Relaxed structures from a DFT study of H2O2 adsorbed on bare InP(110)

They can include metastable forms and reference structures, such as a clean host or a free molecule. Learned potentials proposed many of the starting structures, and made any amorphous part.

A slab (H2In30O2P30), relaxed in r2SCAN+rVV10 with the first 24 atoms held:
64
Lattice="12.4857 0 0 0 11.7716 0 0 0 26" pbc="T T F"
P 2.082 1.655 5
P 6.243 1.657 5.001
P 10.404 1.655 5
P 2.081 7.543 5.002
P 6.243 7.545 5.001
P 10.405 7.543 5.002
In 0 0.414 5.651
In 4.163 0.413 5.651
In 8.323 0.413 5.651
In 0 6.3 5.651
In 4.162 6.301 5.651
In 8.323 6.301 5.651
In 2.083 2.927 7.23
In 6.243 2.928 7.231
In 10.403 2.927 7.23
In 2.08 8.813 7.234
In 6.243 8.815 7.232
In 10.406 8.813 7.234
P 0 4.403 7.308
P 4.162 4.407 7.311
P 8.323 4.407 7.311
P 0 10.293 7.313
P 4.161 10.292 7.313
P 8.325 10.292 7.313
P 2.077 1.501 9.391
P 6.239 1.489 9.376
P 10.406 1.491 9.376
In 0.004 5.902 9.389
In 4.161 5.902 9.391
In 8.326 5.919 9.377
P 2.083 7.407 9.4
P 6.238 7.404 9.391
P 10.412 7.405 9.397
In 0 11.766 9.4
In 4.155 11.769 9.399
In 8.324 11.767 9.394
P 8.327 4.421 11.419
In 2.083 2.939 11.531
In 6.258 2.946 11.488
In 10.397 2.946 11.492
P 0 4.41 11.468
P 4.165 4.41 11.469
P 4.176 10.304 11.498
P 8.32 10.267 11.471
P 12.465 10.283 11.489
In 2.082 8.825 11.568
In 6.242 8.778 11.58
In 10.389 8.764 11.599
In 0.039 0.418 13.128
In 4.161 0.444 13.143
In 8.327 0.396 13.103
In 4.157 6.302 13.144
In 12.469 6.292 13.154
In 8.303 6.134 13.288
P 10.407 1.649 13.716
P 6.275 1.688 13.743
P 2.088 1.696 13.789
P 2.07 7.536 13.784
P 6.244 7.513 13.794
P 10.375 7.487 13.815
H 7.386 3.659 14.735
O 7.972 4.437 14.894
H 9.546 3.341 15.061
O 9.056 3.919 15.697

A slab (H2In30O2P30), relaxed in r2SCAN+rVV10 with the first 24 atoms held:
64
Lattice="12.4857 0 0 0 11.7716 0 0 0 26" pbc="T T F"
P 2.082 1.655 5
P 6.243 1.657 5.001
P 10.404 1.655 5
P 2.081 7.543 5.002
P 6.243 7.545 5.001
P 10.405 7.543 5.002
In 0 0.414 5.651
In 4.163 0.413 5.651
In 8.323 0.413 5.651
In 0 6.3 5.651
In 4.162 6.301 5.651
In 8.323 6.301 5.651
In 2.083 2.927 7.23
In 6.243 2.928 7.231
In 10.403 2.927 7.23
In 2.08 8.813 7.234
In 6.243 8.815 7.232
In 10.406 8.813 7.234
P 0 4.403 7.308
P 4.162 4.407 7.311
P 8.323 4.407 7.311
P 0 10.293 7.313
P 4.161 10.292 7.313
P 8.325 10.292 7.313
In 4.159 0.033 9.378
In 8.324 0.017 9.391
In 12.481 0.02 9.392
P 2.074 1.521 9.396
P 6.247 1.518 9.391
P 10.4 1.524 9.399
In 0 5.876 9.396
In 4.161 5.881 9.393
In 8.33 5.883 9.398
P 2.079 7.375 9.377
P 6.246 7.374 9.376
P 10.409 7.384 9.392
P 4.157 10.306 11.421
P 0.019 4.396 11.488
P 4.165 4.382 11.471
P 8.308 4.419 11.498
In 2.087 8.832 11.492
In 6.225 8.832 11.488
In 10.402 8.825 11.531
P 8.319 10.295 11.469
P 12.484 10.297 11.469
In 2.096 2.879 11.599
In 6.243 2.892 11.58
In 10.402 2.94 11.567
In 8.327 0.415 13.145
In 4.157 6.281 13.103
In 8.323 6.33 13.142
In 12.445 6.303 13.126
In 0.015 0.407 13.155
In 4.18 0.247 13.29
P 2.076 7.533 13.716
P 6.208 7.574 13.743
P 2.109 1.603 13.815
P 6.241 1.626 13.793
P 10.414 1.65 13.784
P 10.396 7.581 13.789
H 5.1 9.55 14.736
O 4.513 10.326 14.898
H 2.94 9.226 15.055
O 3.427 9.802 15.694

A slab (H2In30O2P30), relaxed in r2SCAN+rVV10 with the first 24 atoms held:
64
Lattice="12.4857 0 0 0 11.7716 0 0 0 26" pbc="T T F"
P 2.082 1.655 5
P 6.243 1.657 5.001
P 10.404 1.655 5
P 2.081 7.543 5.002
P 6.243 7.545 5.001
P 10.405 7.543 5.002
In 0 0.414 5.651
In 4.163 0.413 5.651
In 8.323 0.413 5.651
In 0 6.3 5.651
In 4.162 6.301 5.651
In 8.323 6.301 5.651
In 2.083 2.927 7.23
In 6.243 2.928 7.231
In 10.403 2.927 7.23
In 2.08 8.813 7.234
In 6.243 8.815 7.232
In 10.406 8.813 7.234
P 0 4.403 7.308
P 4.162 4.407 7.311
P 8.323 4.407 7.311
P 0 10.293 7.313
P 4.161 10.292 7.313
P 8.325 10.292 7.313
In 0.002 0.009 9.398
In 4.162 0.014 9.39
In 8.323 0.009 9.393
P 2.08 1.512 9.386
P 6.245 1.508 9.392
P 10.405 1.506 9.39
In 4.171 5.898 9.385
In 8.32 5.891 9.395
In 12.476 5.898 9.38
P 2.079 7.382 9.381
P 6.246 7.399 9.395
P 10.399 7.397 9.394
P 12.482 4.403 11.45
In 2.083 2.928 11.544
P 4.174 4.394 11.452
P 8.316 4.395 11.473
In 2.09 8.82 11.514
In 6.229 8.831 11.547
In 10.409 8.825 11.546
P 0.008 10.299 11.489
P 4.154 10.309 11.459
P 8.322 10.293 11.476
In 6.239 2.894 11.571
In 10.402 2.921 11.55
In 8.32 0.414 13.144
In 4.213 6.271 13.111
In 8.327 6.296 13.12
In 12.445 6.279 13.114
In 4.122 0.337 13.24
In 0.025 0.429 13.156
P 2.091 7.468 13.712
P 6.228 1.626 13.799
P 2.079 1.709 13.77
P 10.405 1.653 13.782
P 6.254 7.55 13.784
P 10.4 7.55 13.784
H 2.404 9.314 14.879
O 3.913 10.471 14.969
O 2.506 10.239 15.245
H 4.259 10.644 15.857

A slab (H2In30O2P30), relaxed in r2SCAN+rVV10 with the first 24 atoms held:
64
Lattice="12.4857 0 0 0 11.7716 0 0 0 26" pbc="T T F"
P 2.082 1.655 5
P 6.243 1.657 5.001
P 10.404 1.655 5
P 2.081 7.543 5.002
P 6.243 7.545 5.001
P 10.405 7.543 5.002
In 0 0.414 5.651
In 4.163 0.413 5.651
In 8.323 0.413 5.651
In 0 6.3 5.651
In 4.162 6.301 5.651
In 8.323 6.301 5.651
In 2.083 2.927 7.23
In 6.243 2.928 7.231
In 10.403 2.927 7.23
In 2.08 8.813 7.234
In 6.243 8.815 7.232
In 10.406 8.813 7.234
P 0 4.403 7.308
P 4.162 4.407 7.311
P 8.323 4.407 7.311
P 0 10.293 7.313
P 4.161 10.292 7.313
P 8.325 10.292 7.313
In 4.159 0.033 9.379
In 8.325 0.017 9.391
In 12.482 0.02 9.393
P 2.075 1.521 9.396
P 6.247 1.518 9.39
P 10.401 1.524 9.399
In 0.001 5.876 9.397
In 4.161 5.881 9.393
In 8.331 5.883 9.398
P 2.079 7.375 9.377
P 6.246 7.374 9.375
P 10.41 7.385 9.392
P 4.158 10.307 11.421
P 0.021 4.396 11.489
P 4.165 4.381 11.47
P 8.309 4.419 11.497
In 2.088 8.831 11.493
In 6.227 8.832 11.487
In 10.403 8.825 11.531
P 0 10.297 11.47
P 8.321 10.295 11.468
In 2.097 2.878 11.6
In 6.244 2.893 11.58
In 10.403 2.94 11.567
In 8.328 0.415 13.144
In 4.158 6.281 13.102
In 8.325 6.33 13.141
In 12.447 6.304 13.127
In 0.016 0.406 13.156
In 4.183 0.246 13.293
P 2.079 7.533 13.717
P 6.21 7.572 13.742
P 2.111 1.601 13.816
P 6.243 1.628 13.792
P 10.414 1.65 13.784
P 10.398 7.581 13.789
H 5.128 9.552 14.735
O 4.537 10.326 14.901
H 2.968 9.22 15.059
O 3.457 9.793 15.7

A slab (H2In30O2P30), relaxed in r2SCAN+rVV10 with the first 24 atoms held:
64
Lattice="12.4857 0 0 0 11.7716 0 0 0 26" pbc="T T F"
P 2.082 1.655 5
P 6.243 1.657 5.001
P 10.404 1.655 5
P 2.081 7.543 5.002
P 6.243 7.545 5.001
P 10.405 7.543 5.002
In 0 0.414 5.651
In 4.163 0.413 5.651
In 8.323 0.413 5.651
In 0 6.3 5.651
In 4.162 6.301 5.651
In 8.323 6.301 5.651
In 2.083 2.927 7.23
In 6.243 2.928 7.231
In 10.403 2.927 7.23
In 2.08 8.813 7.234
In 6.243 8.815 7.232
In 10.406 8.813 7.234
P 0 4.403 7.308
P 4.162 4.407 7.311
P 8.323 4.407 7.311
P 0 10.293 7.313
P 4.161 10.292 7.313
P 8.325 10.292 7.313
P 6.24 1.445 9.326
P 2.074 1.5 9.396
P 10.411 1.495 9.386
In 0.005 5.899 9.392
In 4.159 5.909 9.395
In 8.327 5.923 9.383
P 2.08 7.413 9.404
P 6.239 7.414 9.402
P 10.415 7.406 9.394
In -0.001 11.76 9.407
In 4.138 11.758 9.401
In 8.344 11.758 9.395
In 6.258 2.943 11.371
P 8.316 4.425 11.418
In 2.081 2.939 11.536
In 10.383 2.949 11.509
P 4.168 4.404 11.467
P 12.482 4.408 11.47
P 4.185 10.316 11.514
P 8.326 10.276 11.482
P 12.463 10.283 11.504
In 10.387 8.749 11.604
In 2.088 8.825 11.578
In 6.25 8.77 11.61
In 0.01 0.425 13.137
In 8.454 0.349 13.175
In 4.054 0.408 13.213
In 4.175 6.279 13.163
In 12.473 6.294 13.154
In 8.286 6.068 13.365
P 6.282 1.619 13.612
P 2.035 1.728 13.82
P 10.438 1.716 13.788
P 2.082 7.522 13.785
P 6.248 7.504 13.816
P 10.368 7.468 13.81
O 6.345 2.696 14.709
H 7.454 3.767 14.832
H 9.021 3.898 14.934
O 8.219 4.441 14.913
